Relaxed point defects in GaTi4N3 (P63/mmc)

Each is one defect in a periodic cell, named by the atoms that it adds and removes. Nearby atoms may have rearranged, and its site needn't be the most stable one. Unless it was free, the lattice is the bulk crystal's, which may come from another functional.

One interstitial Ga atom (Ga15N42Ti56), relaxed in r2SCAN with the lattice free:
113
Lattice="-5.9912 -5.1884 0 -7.4912 2.5967 0 0 0 -23.183" pbc="T T T"
N -10.486 -2.615 -23.159
N -7.49 -2.617 -23.162
N -4.497 -2.618 -23.163
N -8.993 -0.022 -23.163
N -5.997 -0.025 -23.16
N -2.998 -0.026 -23.158
N -7.492 2.572 -23.159
Ti -8.993 -3.483 -21.902
Ti -5.995 -3.483 -21.906
Ti -10.489 -0.887 -21.905
Ti -7.492 -0.888 -21.904
Ti -4.495 -0.888 -21.903
Ti -1.5 -0.891 -21.901
Ti -5.996 1.705 -21.901
N -7.492 -4.348 -20.697
N -11.987 -1.751 -20.698
N -8.99 -1.752 -20.698
N -5.994 -1.754 -20.698
N -2.999 -1.755 -20.698
N -7.494 0.841 -20.697
N -4.497 0.84 -20.696
Ti -10.488 -2.618 -19.566
Ti -7.492 -2.619 -19.566
Ti -4.497 -2.62 -19.566
Ti -8.992 -0.023 -19.566
Ti -5.996 -0.024 -19.567
Ti -2.999 -0.024 -19.567
Ti -7.494 2.571 -19.566
Ga -8.99 -3.483 -17.396
Ga -5.994 -3.484 -17.396
Ga -10.489 -0.888 -17.396
Ga -7.493 -0.888 -17.396
Ga -4.498 -0.889 -17.396
Ga -1.502 -0.889 -17.396
Ga -5.996 1.706 -17.396
Ti -10.488 -2.618 -15.226
Ti -7.492 -2.619 -15.227
Ti -4.497 -2.62 -15.226
Ti -8.992 -0.023 -15.226
Ti -5.996 -0.024 -15.225
Ti -2.999 -0.024 -15.226
Ti -7.494 2.571 -15.226
N -7.492 -4.348 -14.095
N -11.987 -1.751 -14.095
N -8.99 -1.752 -14.095
N -5.994 -1.754 -14.094
N -2.999 -1.755 -14.094
N -7.494 0.841 -14.095
N -4.497 0.84 -14.096
Ti -8.993 -3.483 -12.891
Ti -5.995 -3.483 -12.887
Ti -10.489 -0.887 -12.888
Ti -7.492 -0.888 -12.888
Ti -4.495 -0.888 -12.889
Ti -1.5 -0.891 -12.891
Ti -5.996 1.705 -12.892
N -10.486 -2.615 -11.634
N -7.49 -2.617 -11.631
N -4.497 -2.618 -11.629
N -8.993 -0.022 -11.629
N -5.997 -0.025 -11.633
N -2.998 -0.026 -11.634
N -7.492 2.572 -11.634
Ti -7.497 -4.348 -10.384
Ti -11.98 -1.753 -10.379
Ti -3 -1.756 -10.376
Ti -8.976 -1.75 -10.379
Ti -5.989 -1.749 -10.371
Ti -7.498 0.845 -10.387
Ti -4.505 0.846 -10.393
N -8.969 -3.48 -9.194
N -5.985 -3.489 -9.194
N -10.491 -0.891 -9.181
N -7.5 -0.891 -9.173
N -4.512 -0.893 -9.178
N -1.507 -0.881 -9.173
N -5.988 1.727 -9.183
Ti -6.019 0.001 -8.057
Ti -3.036 -0.032 -8.066
Ti -10.437 -2.637 -8.05
Ti -7.457 -2.634 -8
Ti -4.506 -2.629 -7.982
Ti -9.011 -0.02 -8.015
Ti -7.492 2.554 -8.049
Ga -8.358 -4.079 -5.805
Ga -5.956 -3.857 -5.805
Ga -8.527 -1.503 -5.805
Ga -2.889 -1.519 -5.805
Ga -11.049 -1.438 -5.805
Ga -5.751 -1.39 -5.805
Ga -7.611 1.003 -5.805
Ga -4.921 1.064 -5.805
Ti -10.437 -2.637 -3.56
Ti -7.457 -2.634 -3.609
Ti -4.506 -2.629 -3.628
Ti -9.011 -0.02 -3.595
Ti -6.019 0.001 -3.553
Ti -7.492 2.554 -3.561
Ti -3.036 -0.032 -3.544
N -8.969 -3.48 -2.416
N -5.985 -3.489 -2.416
N -10.491 -0.891 -2.429
N -7.5 -0.891 -2.436
N -4.512 -0.893 -2.432
N -1.507 -0.881 -2.437
N -5.988 1.727 -2.427
Ti -7.497 -4.348 -1.226
Ti -11.98 -1.753 -1.231
Ti -3 -1.756 -1.233
Ti -8.976 -1.75 -1.231
Ti -5.989 -1.749 -1.238
Ti -7.498 0.845 -1.223
Ti -4.505 0.846 -1.216
